Relaxed point defects in Na3Mo3MgCuO12 (Ia-3)

Each is one defect in a periodic cell, named by the atoms that it adds and removes. Nearby atoms may have rearranged, and its site needn't be the most stable one. Unless it was free, the lattice is the bulk crystal's, which may come from another functional.

One O vacancy (Cu4Mg4Mo12Na12O47, charge +2), loosely relaxed in r2SCAN:
79
Lattice="6.3743 6.3743 -6.3743 6.3743 6.3743 6.3743 6.3743 -6.3743 -6.3743" pbc="T T T"
O 12.36 0.68 -10.827
Mo 11.255 0.105 -9.53
O 10.228 1.364 -8.842
O 15.097 2.363 -8.241
Mo 13.506 3.247 -7.725
O 8.993 3.682 -7.719
O 8.24 -0.394 -7.146
O 6.951 -4.38 -6.902
O 12.62 1.948 -6.929
Na 9.499 1.653 -6.489
O 13.493 4.516 -6.473
Mo 9.51 -1.461 -6.436
Mo 9.595 4.744 -6.439
Mg 6.37 -0.015 -6.291
Mg 12.724 6.415 -6.266
Na 15.973 4.865 -6.071
O 6.906 1.93 -5.991
O 8.248 5.763 -5.865
O 10.771 -0.356 -5.811
O 14.651 6.945 -5.685
O 8.8 -2.505 -5.193
O 10.211 3.645 -5.195
Na 6.303 -3.27 -4.852
Mo 6.255 3.159 -4.853
Na 12.592 3.068 -4.772
O 13.245 0.674 -4.466
O 6.786 -0.56 -4.423
O 12.288 6.012 -4.173
O 9.785 7.466 -4.189
O 5.017 2.52 -3.766
O 7.519 3.737 -3.767
O 16.507 5.274 -3.801
O 9.036 1.094 -3.654
O 13.821 8.831 -3.641
Cu 9.465 -3.151 -3.453
Na 7.898 6.015 -3.489
Na 14.441 6.352 -3.268
Na 4.714 0.117 -3.177
Cu 9.515 3.131 -3.205
Cu 3.22 3.192 -3.179
Mo 10.874 6.511 -3.225
Cu 15.82 9.492 -3.246
Mo 7.829 -0.053 -3.079
Na 11.114 0.063 -3.139
O 14.046 3.734 -2.828
O 6.124 -2.668 -2.674
O 11.503 2.555 -2.713
O 9.938 5.129 -2.713
O 2.648 1.197 -2.534
O 8.686 -1.414 -2.313
O 6.759 0.688 -1.867
O 5.954 5.751 -1.93
Mo 12.773 3.232 -1.699
O 11.191 7.561 -1.694
Na 6.409 3.177 -1.608
Na 12.937 9.75 -1.622
O 8.899 2.709 -1.19
O 3.822 3.794 -1.227
O 12.136 4.614 -0.752
O 4.498 -0.522 -0.626
O 10.783 0.483 -0.646
O 8.385 6.503 -0.459
Mo 9.682 7.657 -0.301
Na 3.142 1.633 -0.156
Mg 12.718 0.021 -0.05
Mo 9.557 1.608 0.015
Mg 6.384 6.331 0.02
Na 9.494 4.644 0.245
O 12.021 10.826 0.442
O 5.624 1.929 0.49
O 6.938 4.412 0.576
O 10.813 6.719 0.702
O 9.227 8.974 0.734
O 10.241 2.656 1.281
Mo 6.253 3.149 1.62
O 9.019 5.091 2.547
O 4.996 3.824 2.675
Mo 7.942 6.357 3.156
O 6.811 5.733 4.4

One O vacancy (Cu4Mg4Mo12Na12O47, charge +1, atomic moments summing to 0.9 μB), loosely relaxed in r2SCAN:
79
Lattice="6.3743 6.3743 -6.3743 6.3743 6.3743 6.3743 6.3743 -6.3743 -6.3743" pbc="T T T"
O 12.374 0.715 -10.803
Mo 11.238 0.108 -9.55
O 10.184 1.34 -8.846
O 14.921 2.448 -8.249
Mo 13.354 3.217 -7.717
O 8.96 3.682 -7.671
O 10.143 -2.576 -7.645
O 8.203 -0.397 -7.135
O 7.023 -4.408 -6.897
O 12.456 1.937 -6.895
Mo 9.481 -1.472 -6.453
O 13.482 4.508 -6.488
Na 9.47 1.63 -6.44
Mo 9.599 4.748 -6.408
Mg 12.73 6.417 -6.297
Na 15.959 4.858 -6.195
O 6.911 1.943 -5.958
O 10.767 -0.393 -5.832
O 8.29 5.805 -5.808
O 14.641 6.954 -5.713
O 8.816 -2.539 -5.204
O 10.236 3.641 -5.184
Na 6.307 -3.148 -4.874
Na 12.573 3.066 -4.761
Mo 6.271 3.19 -4.838
O 6.836 -0.565 -4.467
O 13.244 0.635 -4.483
O 12.312 6.012 -4.185
O 9.842 7.524 -4.041
O 16.508 5.295 -3.872
O 7.547 3.79 -3.784
O 9.034 1.172 -3.731
O 5.074 2.556 -3.703
O 13.794 8.806 -3.646
Cu 9.494 -3.148 -3.411
Na 4.718 0.119 -3.289
Na 7.925 6.072 -3.334
Na 14.44 6.318 -3.287
Na 11.107 0.074 -3.158
Cu 9.534 3.131 -3.209
Mo 10.938 6.481 -3.163
Cu 15.828 9.478 -3.204
Mo 7.858 -0.004 -3.128
O 14.045 3.735 -2.847
O 6.022 -2.638 -2.689
O 11.54 2.487 -2.703
O 9.992 5.078 -2.729
O 2.663 1.181 -2.573
O 8.793 -1.308 -2.385
O 5.915 5.722 -1.951
O 6.767 0.692 -1.896
Mo 12.807 3.184 -1.696
Na 6.353 3.173 -1.629
O 11.351 7.402 -1.591
Na 12.944 9.749 -1.607
O 8.915 2.713 -1.204
O 12.16 4.531 -0.722
O 4.503 -0.534 -0.617
O 10.808 0.509 -0.621
O 8.373 6.496 -0.593
Mo 9.688 7.671 -0.281
Na 3.155 1.631 -0.121
Mg 12.748 0.033 -0.015
Mo 9.56 1.622 0.016
Mg 6.414 6.319 -0.015
Mg 12.633 6.388 0.047
Na 9.48 4.687 0.275
O 12.05 10.855 0.442
O 5.586 1.925 0.479
O 6.928 4.385 0.562
O 10.764 6.6 0.786
O 9.371 9.035 0.778
O 10.224 2.669 1.292
Mo 6.237 3.136 1.614
O 8.973 5.023 2.589
O 5.006 3.836 2.685
Cu 9.576 9.542 3.085
Mo 7.939 6.338 3.156
O 6.817 5.752 4.426

One Cu vacancy (Cu3Mg4Mo12Na12O48, charge -1), relaxed in r2SCAN:
79
Lattice="6.3743 6.3743 -6.3743 6.3743 6.3743 6.3743 6.3743 -6.3743 -6.3743" pbc="T T T"
O 12.285 0.654 -10.845
Mo 11.205 0.019 -9.575
O 13.817 2.431 -8.991
O 10.139 1.258 -8.909
Mo 12.68 3.177 -7.919
O 8.897 3.738 -7.573
O 8.318 -0.401 -7.087
O 13.395 4.443 -6.869
O 7.028 -4.472 -6.837
O 12.037 1.946 -6.777
Na 15.89 4.71 -6.525
Mo 9.55 -1.542 -6.444
Mg 12.746 -0.001 -6.375
Mo 9.547 4.831 -6.352
Mg 12.748 6.373 -6.374
Na 9.561 1.65 -6.342
O 6.991 1.931 -5.922
O 14.679 6.828 -5.757
O 10.816 -0.494 -5.728
O 8.276 5.911 -5.718
O 8.802 -2.616 -5.309
O 15.237 2.613 -5.084
O 10.214 3.766 -5.112
Mo 6.351 3.199 -4.833
Na 6.511 -3.146 -4.711
Na 12.779 3.188 -4.725
O 6.865 -0.647 -4.445
O 13.198 0.615 -4.443
O 12.346 5.663 -4.428
O 8.99 1.289 -3.883
O 16.486 5.175 -3.853
O 10.131 7.442 -3.943
O 5.111 2.528 -3.77
O 14.036 8.867 -3.758
O 7.567 3.851 -3.737
Cu 3.186 -3.187 -3.186
Na 11.081 -0.146 -3.231
Na 4.722 -0.032 -3.189
Mo 7.915 0.067 -3.179
Cu 9.558 3.187 -3.187
Mo 11.203 6.304 -3.198
Na 14.397 6.408 -3.187
Na 8.037 6.523 -3.146
O 5.085 -2.492 -2.618
O 11.551 2.521 -2.638
O 14.009 3.841 -2.606
O 2.632 1.195 -2.52
O 10.129 5.084 -2.492
O 8.987 -1.073 -2.436
O 6.775 0.709 -1.946
O 5.919 5.757 -1.931
O 12.252 7.022 -1.932
Na 6.341 3.184 -1.65
Na 12.594 9.52 -1.666
Mo 12.768 3.172 -1.543
O 8.906 2.608 -1.261
O 3.881 3.758 -1.291
O 10.312 8.99 -1.069
O 10.842 0.46 -0.658
O 4.443 -0.455 -0.615
O 8.301 6.867 -0.648
O 12.13 4.442 -0.455
Mo 9.574 1.542 -0.022
Na 9.559 4.723 -0.036
Mg 12.747 6.374 -0.002
Na 3.225 1.665 0.147
Mo 9.568 7.915 0.068
O 7.081 4.428 0.4
O 5.726 1.928 0.494
O 12.089 10.842 0.461
O 10.8 6.774 0.708
O 10.229 2.634 1.197
Mo 6.44 3.196 1.542
O 8.978 5.113 2.53
O 5.301 3.941 2.614
Mo 7.913 6.352 3.2
Cu 9.56 9.559 3.187
O 6.833 5.714 4.469
Mg 6.372 6.372 6.373

One Mo vacancy (Cu4Mg4Mo11Na12O48, charge -6), loosely relaxed in r2SCAN:
79
Lattice="6.3743 6.3743 -6.3743 6.3743 6.3743 6.3743 6.3743 -6.3743 -6.3743" pbc="T T T"
O 12.468 0.61 -10.848
O 10.344 -1.224 -10.263
Mo 11.377 0 -9.562
Cu 9.654 3.267 -9.448
O 10.342 1.223 -8.862
O 13.896 2.31 -8.897
Mo 12.766 3.191 -7.922
O 10.088 -2.549 -7.8
O 9.416 3.798 -7.547
O 8.227 -0.296 -7.147
O 7.106 -4.519 -6.857
O 13.533 4.432 -6.897
O 12.097 1.988 -6.767
Mo 9.525 -1.38 -6.585
Na 9.489 1.723 -6.538
Mg 6.488 6.264 -6.383
Na 15.863 4.653 -6.21
Mo 9.936 4.891 -6.17
O 10.856 -0.366 -5.938
O 7.159 1.943 -5.85
O 8.392 5.753 -5.864
O 14.601 6.673 -5.604
O 8.858 -2.345 -5.333
O 10.141 3.297 -5.176
O 11.584 5.33 -5.123
Mo 6.391 3.185 -4.827
Na 7.498 -3.923 -4.699
Na 12.444 3.193 -4.728
O 6.874 -0.617 -4.469
O 13.193 0.679 -4.421
O 9.55 7.774 -4.326
O 7.522 4.066 -3.851
O 9.034 1.189 -3.85
O 5.294 2.441 -3.671
O 13.896 9.056 -3.601
Cu 9.841 3.96 -3.494
Na 4.789 0.001 -3.189
Mo 7.952 -0.001 -3.188
Na 11.046 0 -3.189
Na 8.209 6.377 -3.188
Na 11.081 6.375 -3.187
Cu 9.841 8.794 -2.882
O 13.896 3.693 -2.776
O 5.296 -2.44 -2.704
O 9.033 -1.191 -2.526
O 2.616 1.244 -2.541
O 11.508 2.336 -2.502
O 9.549 4.977 -2.05
O 6.876 0.618 -1.906
O 6.094 5.766 -1.901
Na 7.499 3.927 -1.676
Mo 12.761 3.107 -1.564
Na 12.443 9.558 -1.647
O 11.584 7.42 -1.251
O 10.138 9.454 -1.198
O 8.858 2.352 -1.038
O 4.418 -0.29 -0.944
O 12.179 4.432 -0.535
O 8.391 6.997 -0.512
O 10.856 0.369 -0.438
Mo 9.935 7.859 -0.207
Mg 6.273 -0.025 -0.062
Na 3.428 1.651 -0.131
Mg 6.487 6.486 0.009
Na 9.803 4.723 0.13
Mg 12.648 6.399 0.061
Mo 9.526 1.383 0.211
O 12.097 10.762 0.393
O 5.806 1.941 0.535
O 7.103 4.52 0.481
O 10.791 6.665 0.941
O 9.416 8.95 1.171
O 10.091 2.549 1.427
Mo 6.386 3.267 1.563
O 5.132 4.036 2.501
O 8.991 5.131 2.542
Cu 9.655 9.482 3.074
Mo 7.939 6.374 3.187
O 6.82 5.694 4.422

One Mo vacancy (Cu4Mg4Mo11Na12O48, charge -5, atomic moments summing to 0.9 μB), loosely relaxed in r2SCAN:
79
Lattice="6.3743 6.3743 -6.3743 6.3743 6.3743 6.3743 6.3743 -6.3743 -6.3743" pbc="T T T"
O 12.479 0.612 -10.843
O 10.352 -1.224 -10.264
Mo 11.379 0 -9.561
Cu 9.666 3.262 -9.465
O 10.349 1.222 -8.86
O 13.982 2.36 -8.91
Mo 12.817 3.195 -7.918
O 10.098 -2.552 -7.795
O 9.403 3.793 -7.576
O 8.224 -0.315 -7.129
O 7.092 -4.503 -6.877
O 13.523 4.443 -6.864
O 12.136 1.984 -6.787
Mo 9.532 -1.389 -6.575
Na 9.494 1.71 -6.541
Mg 6.489 6.278 -6.382
Na 15.869 4.666 -6.205
Mo 9.929 4.893 -6.223
O 10.863 -0.367 -5.94
O 7.147 1.931 -5.883
O 8.414 5.765 -5.853
O 14.599 6.693 -5.623
O 8.885 -2.364 -5.317
O 10.116 3.315 -5.191
O 11.523 5.344 -5.118
Mo 6.44 3.179 -4.83
Na 7.418 -3.875 -4.722
Na 12.442 3.198 -4.742
O 6.88 -0.617 -4.472
O 13.204 0.668 -4.428
O 9.529 7.816 -4.32
O 9.034 1.2 -3.843
O 7.606 4.016 -3.84
O 5.319 2.461 -3.686
O 13.899 9.035 -3.597
Cu 9.798 3.862 -3.456
Cu 3.292 3.112 -3.283
Na 4.806 0 -3.188
Mo 7.956 -0.002 -3.189
Na 11.058 0.001 -3.187
Na 8.186 6.376 -3.188
Na 11.054 6.378 -3.188
Cu 9.798 8.9 -2.924
O 13.899 3.714 -2.778
O 5.319 -2.462 -2.686
O 11.497 2.376 -2.55
O 9.034 -1.205 -2.535
O 2.621 1.249 -2.547
O 9.531 4.941 -2.057
O 6.884 0.615 -1.904
O 6.106 5.763 -1.906
Na 7.423 3.878 -1.654
Mo 12.754 3.124 -1.586
Na 12.441 9.553 -1.632
O 11.522 7.408 -1.256
O 10.112 9.435 -1.182
O 8.888 2.369 -1.058
O 4.424 -0.293 -0.969
O 12.163 4.446 -0.56
O 8.413 6.987 -0.522
O 10.863 0.369 -0.435
Mo 9.929 7.856 -0.15
Na 3.406 1.66 -0.149
Mg 6.272 -0.022 -0.049
Mg 12.645 6.397 0.047
Mg 6.489 6.471 0.007
Na 9.781 4.715 0.145
Mo 9.534 1.393 0.201
O 12.135 10.766 0.412
O 7.09 4.504 0.502
O 5.792 1.928 0.558
O 10.797 6.666 0.968
O 9.404 8.957 1.202
O 10.1 2.554 1.422
Mo 6.379 3.25 1.584
O 5.118 3.994 2.55
O 8.996 5.125 2.547
Mo 7.946 6.374 3.187
O 6.831 5.704 4.428

One interstitial O atom (Cu4Mg4Mo12Na12O49, charge -2), loosely relaxed in r2SCAN:
81
Lattice="6.3743 6.3743 -6.3743 6.3743 6.3743 6.3743 6.3743 -6.3743 -6.3743" pbc="T T T"
O 11.756 0.408 -11.182
O 10.044 -1.176 -9.875
Mo 11.198 0.155 -9.503
O 12.739 1.631 -9.244
O 9.999 1.339 -8.869
O 14.647 2.826 -8.094
Mo 12.811 3.009 -7.928
O 8.878 3.764 -7.577
O 8.291 -0.514 -6.977
O 7.02 -4.475 -6.87
O 13.156 4.457 -6.78
O 12.055 1.947 -6.665
Na 15.538 4.657 -6.658
Na 9.62 1.653 -6.435
Mo 9.51 4.871 -6.356
Mo 9.539 -1.588 -6.288
O 6.995 1.906 -5.911
O 14.72 6.816 -5.796
O 10.802 -0.478 -5.67
O 8.216 5.934 -5.721
O 15.3 2.688 -5.292
O 10.187 3.827 -5.108
O 8.838 -2.626 -5.036
Mo 6.317 3.193 -4.865
Na 12.708 3.273 -4.81
Na 6.166 -3.296 -4.711
O 6.831 -0.578 -4.464
O 13.263 0.585 -4.505
O 12.272 5.724 -4.459
O 8.962 1.343 -3.897
O 5.08 2.561 -3.768
O 7.533 3.876 -3.783
O 10.109 7.573 -3.827
O 13.936 8.885 -3.719
Na 11.108 0.049 -3.257
Na 4.758 -0.09 -3.158
Mo 7.895 0.11 -3.208
Cu 9.536 3.212 -3.19
Cu 15.937 3.245 -3.232
Mo 11.202 6.339 -3.18
Cu 3.379 -3.124 -3.13
Na 14.435 6.395 -3.148
Cu 9.633 9.571 -3.143
Na 7.975 6.328 -3.042
O 11.557 2.549 -2.712
O 5.314 -2.39 -2.601
O 9.024 -1.059 -2.551
O 2.645 1.261 -2.624
O 14 3.847 -2.64
O 10.126 5.102 -2.516
O 6.776 0.718 -1.951
O 12.364 6.917 -1.954
O 5.846 5.651 -1.899
Na 6.214 3.257 -1.666
Mo 12.762 3.177 -1.583
Na 12.844 9.518 -1.64
O 8.862 2.616 -1.25
O 10.646 8.855 -1.203
O 3.826 3.631 -1.066
O 10.814 0.548 -0.902
O 8.332 6.715 -0.696
O 4.336 -0.354 -0.637
O 12.109 4.423 -0.481
Mo 9.546 7.962 -0.153
Mg 12.673 -0.044 -0.114
Mo 9.604 1.551 -0.055
Mg 6.379 6.368 -0.056
Mg 6.335 -0.027 -0.037
Na 9.519 4.762 0.038
Mg 12.694 6.372 0.006
Na 3.122 1.637 0.088
O 12.105 10.779 0.354
O 5.728 1.891 0.475
O 7.014 4.424 0.473
O 10.731 6.824 0.615
O 10.233 2.707 1.135
Mo 6.359 3.163 1.556
O 9.081 5.087 2.547
O 5.099 3.838 2.604
Mo 7.981 6.351 3.132
O 6.872 5.723 4.39

One interstitial Cu atom (Cu5Mg4Mo12Na12O48, charge +1), relaxed in r2SCAN:
81
Lattice="6.3743 6.3743 -6.3743 6.3743 6.3743 6.3743 6.3743 -6.3743 -6.3743" pbc="T T T"
O 12.273 0.567 -10.781
Cu 10.594 2.47 -9.76
Mo 11.227 -0.169 -9.522
O 14.096 2.499 -8.993
O 10.071 0.956 -8.714
Mo 12.857 3.179 -7.942
O 8.897 3.705 -7.59
O 8.284 -0.514 -7.006
O 12.166 1.892 -6.927
O 7.018 -4.436 -6.8
O 13.464 4.411 -6.804
Mo 9.584 -1.567 -6.394
Mg 6.382 -0.023 -6.372
Na 9.514 1.599 -6.37
Na 15.972 4.711 -6.375
Mo 9.585 4.801 -6.376
Mg 6.39 6.364 -6.367
Mg 12.757 6.351 -6.391
O 7.045 1.897 -5.941
O 10.849 -0.473 -5.763
O 14.678 6.849 -5.759
O 8.337 5.906 -5.735
O 8.958 -2.679 -5.169
O 10.266 3.722 -5.161
O 15.273 2.576 -5.114
Na 6.682 -3.056 -4.79
Mo 6.411 3.159 -4.846
Na 12.74 3.214 -4.732
O 6.887 -0.663 -4.471
O 13.174 0.711 -4.455
O 12.294 5.722 -4.465
O 9.044 1.213 -3.875
O 16.542 5.019 -3.895
O 7.655 3.83 -3.795
O 10.125 7.577 -3.847
O 5.207 2.49 -3.743
O 13.791 8.649 -3.667
Na 4.797 -0.009 -3.246
Mo 7.96 -0.008 -3.201
Na 11.12 0.023 -3.207
Cu 9.584 3.16 -3.225
Na 8.039 6.316 -3.18
Mo 11.19 6.332 -3.196
Cu 9.591 9.544 -3.193
Na 14.356 6.287 -3.108
O 5.32 -2.458 -2.715
O 11.513 2.492 -2.609
O 13.939 3.87 -2.635
O 10.104 5.095 -2.556
O 9.031 -1.241 -2.537
O 2.567 1.353 -2.485
O 6.854 0.613 -1.94
O 6.002 5.577 -1.941
O 12.24 6.963 -1.899
Na 6.4 3.115 -1.663
Na 12.484 9.39 -1.59
Mo 12.738 3.18 -1.542
O 8.882 2.57 -1.31
O 3.861 3.762 -1.281
O 10.221 9.011 -1.197
O 4.469 -0.51 -0.677
O 10.826 0.43 -0.661
O 8.33 6.789 -0.632
O 12.086 4.438 -0.457
Mo 9.559 1.533 -0.065
Na 3.176 1.628 -0.012
Na 9.641 4.742 -0.045
Mg 6.404 6.335 -0.007
Mo 9.576 7.9 0.017
O 5.673 1.924 0.403
O 12.13 10.795 0.437
O 7.033 4.402 0.536
O 10.857 6.841 0.656
O 10.219 2.694 1.119
Mo 6.314 3.124 1.555
O 9.116 5.352 2.458
O 5.098 3.828 2.616
Cu 8.518 3.716 3.214
Mo 7.92 6.494 3.17
Cu 9.569 9.548 3.173
O 6.86 5.8 4.426

One interstitial Mg atom (Cu4Mg5Mo12Na12O48, charge +2), loosely relaxed in r2SCAN:
81
Lattice="6.3743 6.3743 -6.3743 6.3743 6.3743 6.3743 6.3743 -6.3743 -6.3743" pbc="T T T"
O 12.334 0.516 -10.843
Mo 11.242 -0.112 -9.594
Mg 9.819 3.028 -9.636
O 10.136 1.147 -9.001
O 14.02 2.449 -9.049
Mo 12.803 3.152 -7.994
O 9.19 3.529 -7.665
O 8.353 -0.53 -7.042
O 12.119 1.908 -6.933
O 13.465 4.394 -6.9
O 7.059 -4.474 -6.828
Mo 9.608 -1.605 -6.361
Mg 6.429 -0.056 -6.4
Na 15.96 4.69 -6.443
Mo 9.674 4.763 -6.409
Mg 12.84 6.325 -6.377
Na 9.535 1.553 -6.282
O 7.072 1.895 -5.967
O 8.333 5.796 -5.874
O 10.84 -0.485 -5.698
O 14.739 6.831 -5.691
O 8.921 -2.692 -5.144
O 15.29 2.553 -5.143
O 10.29 3.77 -5.112
Mo 6.422 3.155 -4.871
Na 6.547 -3.135 -4.795
Na 12.811 3.213 -4.753
O 6.896 -0.641 -4.466
O 13.25 0.764 -4.534
O 12.348 5.625 -4.481
O 9.042 1.256 -3.856
O 16.559 5.015 -3.874
O 10.125 7.462 -3.926
O 5.222 2.469 -3.774
O 7.639 3.856 -3.807
O 14.104 9.042 -3.553
Na 4.835 0.068 -3.279
Mo 7.973 0.008 -3.196
Na 11.112 0.056 -3.207
Cu 3.272 3.169 -3.193
Cu 9.58 3.15 -3.192
Na 8.052 6.282 -3.167
Mo 11.215 6.253 -3.25
Cu 9.532 9.489 -3.249
Na 14.414 6.171 -3.119
O 5.222 -2.553 -2.756
O 9.055 -1.219 -2.551
O 11.557 2.473 -2.626
O 13.998 3.827 -2.641
O 2.662 1.356 -2.533
O 10.139 5.042 -2.544
O 12.291 6.923 -1.984
O 6.878 0.622 -1.92
O 5.928 5.648 -1.931
Na 6.389 3.123 -1.646
Mo 12.783 3.151 -1.556
Na 12.226 9.11 -1.523
O 10.07 8.973 -1.3
O 8.9 2.589 -1.226
O 3.929 3.69 -1.194
O 10.837 0.451 -0.662
O 4.53 -0.494 -0.631
O 8.292 6.733 -0.647
O 12.131 4.411 -0.47
Na 9.693 4.721 -0.155
Mo 9.595 1.537 -0.003
Mg 6.357 6.358 -0.029
Mo 9.528 7.866 -0.032
Mg 12.76 12.718 -0.029
Na 3.166 1.601 0.053
O 12.118 10.748 0.368
O 5.885 1.874 0.56
O 6.982 4.462 0.569
O 10.871 6.85 0.552
O 10.272 2.66 1.208
Mo 6.426 3.172 1.632
O 9.127 5.273 2.515
O 5.098 3.719 2.645
Mo 7.992 6.55 3.081
Cu 7.73 4.263 4.047
O 6.819 5.889 4.355

One interstitial Mg atom (Cu4Mg5Mo12Na12O48, charge +1, atomic moments summing to 0.9 μB), loosely relaxed in r2SCAN:
81
Lattice="6.3743 6.3743 -6.3743 6.3743 6.3743 6.3743 6.3743 -6.3743 -6.3743" pbc="T T T"
O 12.319 0.503 -10.88
Mo 11.22 -0.066 -9.609
O 10.132 1.228 -9.061
O 14.015 2.434 -9.053
Mo 12.812 3.155 -7.992
O 9.149 3.581 -7.692
O 8.361 -0.52 -7.07
O 12.104 1.922 -6.938
O 13.495 4.379 -6.886
O 7.053 -4.468 -6.808
Mo 9.603 -1.597 -6.355
Mg 6.443 -0.044 -6.405
Mg 12.721 -0.015 -6.382
Na 15.977 4.687 -6.415
Mo 9.667 4.758 -6.418
Mg 12.85 6.304 -6.361
Na 9.528 1.572 -6.307
O 7.087 1.906 -5.969
O 8.337 5.79 -5.858
O 10.808 -0.465 -5.677
O 14.748 6.826 -5.674
O 8.9 -2.695 -5.157
O 10.261 3.726 -5.13
Mo 6.434 3.164 -4.867
Na 6.545 -3.134 -4.796
Na 12.792 3.138 -4.744
O 6.911 -0.632 -4.474
O 13.173 0.734 -4.55
O 12.347 5.594 -4.466
O 10.115 7.439 -3.916
O 9.039 1.267 -3.845
O 5.246 2.466 -3.772
O 7.632 3.88 -3.785
O 16.53 5.027 -3.83
O 14.084 9.032 -3.59
Mg 3.421 -3.198 -3.309
Cu 9.514 9.479 -3.252
Mo 7.981 0.008 -3.194
Na 4.816 0.061 -3.22
Na 11.188 0.062 -3.219
Cu 9.575 3.154 -3.183
Mo 11.213 6.24 -3.24
Na 8.034 6.259 -3.195
Cu 3.313 3.163 -3.129
Na 14.413 6.182 -3.129
O 5.249 -2.527 -2.752
O 9.061 -1.226 -2.561
O 11.547 2.481 -2.609
O 14.016 3.796 -2.63
O 10.144 5.031 -2.525
O 2.834 1.306 -2.44
O 12.29 6.931 -1.985
O 6.885 0.603 -1.909
O 5.9 5.721 -1.928
Na 6.392 3.124 -1.639
Mo 12.785 3.148 -1.547
Na 12.209 9.125 -1.526
O 10.044 8.992 -1.264
O 8.887 2.574 -1.226
O 3.982 3.711 -1.163
O 10.827 0.444 -0.665
O 8.296 6.714 -0.65
O 4.557 -0.519 -0.613
O 12.151 4.425 -0.467
Mo 9.598 1.535 -0.002
Na 3.185 1.584 -0.044
Na 9.673 4.729 -0.043
Mo 9.524 7.845 -0.018
O 12.094 10.746 0.383
O 6.933 4.426 0.495
O 10.892 6.849 0.535
O 5.88 1.834 0.566
O 10.29 2.674 1.185
O 8.904 8.846 1.287
Mo 6.404 3.168 1.613
O 9.163 5.217 2.493
O 5.06 3.691 2.62
Mo 8.048 6.644 3.043
Cu 7.651 4.274 3.95
O 6.846 5.916 4.355
Mg 6.404 6.327 6.297

O in place of one Na atom (Cu4Mg4Mo12Na11O49, charge -1, atomic moments summing to 1.7 μB), loosely relaxed in r2SCAN:
80
Lattice="6.3743 6.3743 -6.3743 6.3743 6.3743 6.3743 6.3743 -6.3743 -6.3743" pbc="T T T"
Mg 12.733 -0.005 -12.73
O 12.075 0.698 -10.903
Mo 11.133 -0.001 -9.574
O 13.988 2.651 -9.001
O 10.049 1.226 -8.901
Mo 12.732 3.224 -7.933
O 8.92 3.704 -7.632
O 8.311 -0.496 -7.009
O 12.099 1.922 -6.871
O 7.04 -4.457 -6.837
O 13.379 4.468 -6.817
Mo 9.568 -1.59 -6.36
Mg 6.383 -0.023 -6.374
Mg 12.74 0.002 -6.415
Na 9.572 1.615 -6.416
Mo 9.572 4.799 -6.407
Na 15.938 4.758 -6.341
O 7.016 1.907 -5.931
O 8.288 5.874 -5.828
O 10.829 -0.492 -5.725
O 14.684 6.87 -5.746
O 10.231 3.732 -5.153
O 8.904 -2.648 -5.113
O 15.297 2.669 -5.124
Mo 6.371 3.154 -4.821
Na 6.38 -3.264 -4.721
Na 12.743 3.205 -4.735
O 13.192 0.647 -4.452
O 12.339 5.746 -4.464
O 6.86 -0.65 -4.443
O 9.041 1.211 -3.872
O 10.222 7.636 -3.861
O 7.623 3.743 -3.751
O 16.419 5.136 -3.85
O 5.141 2.503 -3.729
O 13.97 8.896 -3.749
Na 4.736 0 -3.19
Mo 7.959 -0.004 -3.191
Na 11.116 -0.01 -3.196
Cu 3.183 3.18 -3.16
Cu 9.58 3.232 -3.216
O 8.057 6.412 -3.18
Mo 11.246 6.363 -3.186
Na 14.383 6.371 -3.194
Cu 9.573 9.507 -3.168
O 5.125 -2.502 -2.65
O 11.533 2.477 -2.623
O 13.959 3.852 -2.635
O 9.04 -1.225 -2.517
O 2.62 1.226 -2.532
O 10.33 5.041 -2.49
O 6.863 0.647 -1.937
O 5.779 5.686 -1.907
O 12.34 7.014 -1.923
Na 6.392 3.249 -1.657
Na 12.754 9.547 -1.647
Mo 12.745 3.175 -1.547
O 8.892 2.643 -1.272
O 3.82 3.673 -1.207
O 10.228 9.015 -1.233
O 4.458 -0.462 -0.656
O 10.817 0.486 -0.676
O 8.292 6.875 -0.555
O 12.123 4.415 -0.419
Na 9.54 4.769 -0.124
Mg 6.38 0.024 -0.009
Mo 9.566 1.588 -0.027
Mo 9.575 7.949 0.024
Na 3.159 1.603 0.108
O 5.735 1.951 0.43
O 7.041 4.453 0.447
O 12.102 10.821 0.487
O 10.838 6.839 0.646
O 10.19 2.709 1.187
Mo 6.38 3.197 1.539
O 8.993 5.148 2.521
O 5.162 3.877 2.618
Cu 9.557 3.19 3.15
Mo 7.91 6.374 3.181
O 6.818 5.722 4.439
